Relaxed surfaces of Ba3Ag2O4Br2 (I4/mmm)

Miller indices refer to the conventional cell with roughly a = 4.2 Å, c = 24.5 Å. A slab's termination, or an adsorbate's site, needn't be the most stable one. Unless it was free, the lattice is the bulk crystal's, which may come from another functional.

A (001) slab (2 Ag, 3 Ba, 2 Br and 4 O atoms), relaxed in r2SCAN+rVV10:
11
Lattice="4.2938 0 0 0 4.2938 0 0 0 25.6494" pbc="T T F"
Br 0 0 7.846
Ba 2.147 2.147 9.24
O 2.147 0 11.002
O 0 2.147 11.002
Ag 0 0 11.067
Ba 2.147 2.147 12.825
Ag 0 0 14.583
O 2.147 0 14.648
O 0 2.147 14.648
Ba 2.147 2.147 16.409
Br 0 0 17.804

A (314) slab (16 Ag, 24 Ba, 16 Br and 32 O atoms), relaxed in r2SCAN+rVV10 with the first 34 atoms held:
88
Lattice="12.4553 0 0 1.4802 13.4972 0 0 0 26.1492" pbc="T T F"
Ba 10.975 0.162 11.087
Br 6.199 3.418 11.332
O 9.58 5.096 11.351
O 10.321 11.845 11.351
Ag 0.949 6.726 11.47
Ba 8.237 10.024 11.626
Ba 3.479 13.278 11.874
Ag 9.286 3.08 12.03
O 0.655 4.709 12.149
O 1.395 11.458 12.149
Br 4.036 6.387 12.168
Ba 11.715 9.643 12.412
O 8.84 1.079 12.676
O 9.58 7.828 12.676
Br 6.939 12.898 12.657
Ag 12.665 2.709 12.794
Ba 7.496 6.008 12.95
Ba 2.739 9.261 13.199
Ag 10.026 12.56 13.355
O 12.37 0.692 13.474
Br 3.296 2.37 13.492
O 13.11 7.441 13.474
Ba 10.975 5.626 13.737
O 8.84 3.811 14
Br 6.199 8.882 13.982
O 9.58 10.56 14
Ag 13.405 12.189 14.119
Ba 6.756 1.991 14.275
Ba 1.998 5.245 14.524
Ag 9.286 8.543 14.68
O 12.37 3.424 14.798
O 13.11 10.173 14.798
Br 4.036 11.851 14.817
Ba 10.235 1.609 15.062
O 12.004 2.53 7.817
Br 4.879 4.917 8.038
Ba 4.086 11.587 8.062
Ag 10.483 1.222 8.16
O 2.35 9.762 8.398
Br 7.627 11.354 8.545
Ba 12.34 8.078 8.589
Ag 0.682 1.017 8.709
O 10.428 6.276 8.929
O 10.905 13.137 8.866
Br 3.637 1.016 9.038
Ba 8.269 4.71 9.037
Ba 3.547 7.652 9.296
Ag 10.63 11.068 9.265
O 1.424 6.058 9.567
O 2.412 12.567 9.601
Ba 11.779 4.154 9.765
O 9.502 2.455 10.007
Br 6.96 7.461 9.99
O 10.554 9.046 10.121
Ba 7.486 0.473 10.197
Ag 1.746 10.66 10.175
Ba 2.808 3.81 10.505
Ag 10.018 7.09 10.732
O 1.38 8.719 10.82
O 0.711 2.021 10.901
Br 4.84 10.326 10.905
Br 5.395 4.943 15.244
O 9.524 13.247 15.249
O 8.855 6.55 15.329
Ag 12.672 8.179 15.417
Ba 7.427 11.458 15.644
Ba 1.269 1.298 15.952
Ag 8.489 4.609 15.974
O 12.137 6.223 16.028
O 13.188 12.814 16.142
Br 3.275 7.808 16.16
Ba 10.911 11.115 16.385
O 7.823 2.702 16.548
O 8.811 9.21 16.582
Ag 12.061 4.201 16.884
Ba 6.688 7.617 16.854
Br 5.118 0.756 17.111
Ba 1.966 10.559 17.112
O 12.263 8.993 17.22
O 11.786 2.132 17.283
Ag 8.073 0.755 17.44
Br 2.608 3.914 17.604
Ba 10.35 7.191 17.56
O 7.885 5.507 17.751
Ag 10.727 0.55 17.989
Ba 6.149 3.682 18.087
Br 5.356 10.352 18.111
O 10.686 12.739 18.332

A (213) slab (12 Ag, 18 Ba, 12 Br and 24 O atoms), relaxed in r2SCAN+rVV10 with the first 24 atoms held:
66
Lattice="9.6011 0 0 -0.9601 12.4183 0 0 0 26.7989" pbc="T T F"
Br 3.84 6.572 11.427
Ba 0.96 1.559 11.636
Br 6.721 8.964 11.844
O 8.641 3.552 12.148
O 4.801 12.207 12.058
Ag 3.84 3.476 12.166
Ba 0 10.488 12.468
Ba 6.721 5.493 12.672
O 8.641 0.012 12.992
Ag 3.84 0.087 12.974
O 1.92 3.774 13.082
Br 0 7.017 13.295
Ba 6.721 2.004 13.504
Br 2.88 9.409 13.712
O 1.92 0.234 13.926
Ag 0 3.922 14.033
O 4.801 3.997 14.015
Ba 5.761 10.933 14.336
Ba 2.88 5.939 14.539
Ag 0 0.532 14.842
O 4.801 0.457 14.86
O 7.681 4.22 14.949
Br 5.761 7.463 15.163
Ba 2.88 2.45 15.371
O 3.072 0.659 7.95
Br 4.732 8.022 7.965
Ba 8.298 0.963 8.125
Ag 1.737 2.096 8.531
O 6.572 2.634 8.644
Ba 7.423 9.555 8.884
Ba 4.952 4.641 8.983
Ag 0.865 11.749 9.05
O 5.748 11.536 9.344
O -0.05 2.776 9.47
Br 7.782 6.199 9.474
Br 0.925 8.923 9.499
Ba 4.735 1.095 9.806
O 8.478 11.741 10.086
O 2.975 3.262 10.245
Ag 7.646 3.127 10.343
Ba 3.804 10.007 10.597
Ba 0.961 4.965 10.759
Ag 6.682 12.038 11.14
O 5.774 3.427 11.216
O 1.96 11.925 11.21
Br 8.688 9.813 15.568
O 7.612 0.589 15.735
Ag 5.806 4.416 15.838
O 0.915 4.451 15.805
Ba 1.937 11.392 16.291
Ba 8.683 6.476 16.405
O 0.878 0.797 16.707
Ag 5.796 0.899 16.692
O 3.98 4.877 16.658
O 3.895 0.985 17.418
Ba 8.573 2.926 17.378
O 6.822 5.047 17.467
Br 1.978 7.441 17.53
Br 4.733 10.112 17.451
Ag 2.129 4.643 17.816
Ba 7.522 11.689 18.042
O 6.912 1.143 18.297
Ba 5.089 6.659 18.256
Ag 2.465 1.993 18.478
O 0.977 3.289 18.921
Br 7.778 8.361 19.016

A (116) slab (10 Ag, 15 Ba, 10 Br and 20 O atoms), relaxed in r2SCAN+rVV10 with the first 20 atoms held:
55
Lattice="6.0723 0 0 0 15.1288 0 0 0 27.413" pbc="T T F"
O 1.518 13.84 11.583
O 4.554 13.84 11.583
Ba 3.036 11.473 11.7
O 1.518 9.106 11.816
O 4.554 9.106 11.816
Ba 0 6.781 11.964
Br 3.036 2.104 12.24
Ag 0 12.864 12.748
Ag 3.036 8.254 13.075
Br 0 3.885 13.583
Ba 3.036 14.337 13.859
O 1.518 12.012 14.007
O 4.554 12.012 14.007
Ba 0 9.645 14.124
O 1.518 7.278 14.24
O 4.554 7.278 14.24
Ba 3.036 4.953 14.389
Br 0 0.276 14.665
Ag 3.036 11.036 15.173
Ag 0 6.426 15.499
Br 0 3.86 7.523
Ag 0 1.413 8.019
Ag 3.036 12.118 8.432
Br 0 7.579 8.735
Ba 3.036 2.592 8.963
O 1.518 0.552 9.303
O 4.555 0.552 9.303
Ba 0 13.244 9.414
Ba 3.036 8.756 9.533
O 1.529 11.062 9.523
O 4.543 11.062 9.523
Ag 3.036 14.64 10.317
Ag 0 10.073 10.607
Br 3.036 5.583 10.876
Ba 0 0.998 11.518
Br 3.036 1.971 15.989
Ba 3.036 7.809 16.501
O 1.483 10.223 16.47
O 4.589 10.223 16.47
Ba 0 12.519 16.452
O 1.543 5.408 16.599
O 4.529 5.408 16.599
Ba 0 3.088 16.88
Br 3.036 13.51 17.253
Ag 0 9.194 17.518
Ag 3.036 4.667 17.814
O 1.432 8.237 18.516
O 4.64 8.237 18.516
Ba 3.036 10.378 18.81
Br 0 0.453 18.868
O 1.619 3.784 18.879
O 4.453 3.784 18.879
Ba 0 6.077 18.944
Ba 3.036 1.729 19.299
Br 0 11.597 19.656

A (103) slab (12 Ag, 18 Ba, 12 Br and 24 O atoms), relaxed in r2SCAN+rVV10:
66
Lattice="8.5875 0 0 -2.1469 13.6894 0 0 0 27.1666" pbc="T T F"
Ba 0.004 10.696 8.129
Br 4.353 2.398 8.216
Br -0.045 2.47 8.24
O 1.938 12.254 8.894
O 6.655 12.255 8.887
Ag 2.195 8.109 8.966
Ag 6.393 8.116 8.966
O 0 8.245 9.004
O 4.295 7.81 9.106
Ba 4.296 13.561 9.218
Ba 2.145 0.423 9.56
Ba 4.305 5.406 9.987
Ba -0.01 5.499 9.98
Ag 2.148 11.231 10.631
Ag 6.44 11.23 10.625
O 0.001 11.202 10.704
O 4.293 11.355 10.745
O 2.119 6.883 10.944
O 6.468 6.889 10.944
Br 2.131 3.316 11.293
Br 6.459 3.307 11.294
Ba 4.294 8.645 11.631
Ba -0.001 8.615 11.716
Br -0.031 0.342 12.033
Br 4.32 0.352 12.049
O 2.157 10.274 12.501
O 6.43 10.268 12.494
O 0.003 5.97 12.714
O 4.291 5.976 12.718
Ag 2.137 6.011 12.799
Ag 6.451 6 12.795
Ba -0.009 11.88 13.363
Ba 4.299 11.894 13.366
Ba -0.006 3.364 13.8
Ba 4.302 3.378 13.804
Ag 2.156 9.247 14.368
O 0.003 9.282 14.448
Ag 6.431 9.257 14.372
O 4.29 9.287 14.453
O 2.137 4.984 14.665
O 6.452 4.989 14.673
Br 2.121 1.217 15.117
Br 6.471 1.226 15.133
Ba 0 6.613 15.535
Ba 4.295 6.642 15.451
Br 2.163 11.942 15.874
Br 6.422 11.95 15.873
O 2.175 8.374 16.223
O 6.413 8.369 16.222
O 0.001 3.903 16.421
Ag 2.146 4.027 16.535
Ag 6.441 4.028 16.541
O 4.293 4.056 16.463
Ba 4.304 9.759 17.186
Ba -0.012 9.852 17.18
Ba 4.295 1.145 17.607
Ba -0.002 1.696 17.948
O -0.001 7.448 18.06
O 4.294 7.013 18.162
Ag 2.099 7.149 18.2
Ag 6.488 7.142 18.201
O 2.356 3.004 18.272
O 6.226 3.003 18.28
Br 4.338 12.788 18.926
Ba 4.29 4.562 19.037
Br -0.059 12.859 18.95

A (101) slab (6 Ag, 9 Ba, 6 Br and 12 O atoms), relaxed in r2SCAN+rVV10:
33
Lattice="4.2938 0 0 -2.1469 12.2689 0 0 0 27.8729" pbc="T T F"
Ag 0 1.819 7.883
O 2.147 1.633 8.103
Br 0 5.026 8.255
Ba 0 8.266 9.238
O 2.147 9.861 9.444
Ba 0 11.928 9.71
O 0 1.362 10.104
Ba 2.147 3.26 10.109
Br 2.147 6.617 11.059
O 0 9.629 11.52
Ag 2.147 9.71 11.521
Ag 0 0.973 12.132
O 2.147 0.979 12.107
Br 0 4.084 12.604
Ba 0 7.571 13.41
O 2.147 9.351 13.591
Ba 0 11.142 13.936
O 0 0.664 14.281
Ba 2.147 2.444 14.463
Br 2.147 5.931 15.268
Ag 2.147 9.042 15.741
O 0 9.036 15.766
Ag 0 0.305 16.352
O 2.147 0.386 16.353
Br 0 3.398 16.814
Ba 0 6.755 17.764
O 2.147 8.653 17.768
Ba 0 10.356 18.163
O 0 0.154 18.429
Ba 2.147 1.749 18.635
Br 2.147 4.989 19.618
O 0 8.382 19.77
Ag 2.147 8.196 19.989
